Relaxed point defects in Na3LiMo6Se8 (P-1)

Each is one defect in a periodic cell, named by the atoms that it adds and removes. Nearby atoms may have rearranged, and its site needn't be the most stable one. Unless it was free, the lattice is the bulk crystal's, which may come from another functional.

One Se vacancy (Li4Mo24Na12Se31), relaxed in r2SCAN:
71
Lattice="6.2204 -6.2205 7.1265 -6.2631 7.8554 7.2406 -14.4196 1.607 14.4125" pbc="T T T"
Se -1.496 1.557 1.953
Mo 2.526 -3.119 5.408
Mo -3.746 3.901 5.44
Se -2.609 1.534 5.683
Se -5.925 3 6.443
Mo 1.418 -2.002 7.518
Mo -4.829 5.025 7.575
Mo 2.52 -4.384 7.755
Mo -3.751 2.635 7.799
Se -1.311 -1.256 7.895
Se -4.674 0.087 8.68
Se -8.688 2.326 9.145
Se -1.545 2.339 9.081
Se 1.458 -3.221 9.882
Se -4.773 3.824 9.938
Na -0.045 -0.65 10.284
Na -6.28 6.425 10.34
Li -3.614 1.057 10.826
Li -9.815 8.184 10.785
Na -0.962 -3.98 11.226
Na -7.211 3.125 11.272
Se -2.475 -1.381 11.598
Se -8.731 5.687 11.67
Se -5.767 -0.014 12.449
Mo -4.712 -2.402 12.65
Mo -10.915 4.712 12.686
Se -9.754 2.348 12.929
Se -2.625 2.359 12.88
Se -5.929 3.811 13.63
Se -13.098 3.771 13.66
Mo -3.576 -0.256 13.752
Mo -9.787 6.841 13.816
Mo -2.435 -2.597 13.98
Mo -8.651 4.493 14.048
Na -7.221 1.584 14.379
Na -0.067 1.629 14.362
Mo -5.81 -1.353 14.686
Mo -12.029 5.816 14.8
Mo -4.686 -3.603 14.913
Mo -10.901 3.461 15.025
Se -8.495 -0.681 15.082
Se -1.383 -0.555 15.12
Se -4.714 0.876 15.841
Se -11.839 0.874 15.874
Mo -3.562 -1.503 16.09
Mo -9.755 5.593 16.166
Se -8.702 3.185 16.309
Se -5.76 -2.496 17.078
Se -11.952 4.617 17.194
Na -7.223 0.116 17.454
Na -13.545 7.32 17.514
Li -4.584 -4.85 17.882
Li -10.813 2.021 17.975
Na -8.208 -3.179 18.435
Na -14.336 3.917 18.571
Se -9.68 -0.58 18.818
Se -15.935 6.431 18.878
Se -5.767 0.875 19.643
Se -12.929 0.925 19.665
Se -9.783 3.125 20.084
Mo -10.732 0.587 20.966
Mo -16.976 7.61 21.005
Mo -9.644 -1.784 21.193
Mo -15.961 5.223 21.223
Na -7.257 2.429 21.558
Na -14.113 2.711 21.617
Se -8.552 0.236 22.332
Se -11.879 1.715 23.07
Mo -10.749 -0.67 23.307
Mo -16.983 6.349 23.348
Se -12.95 1.704 26.843
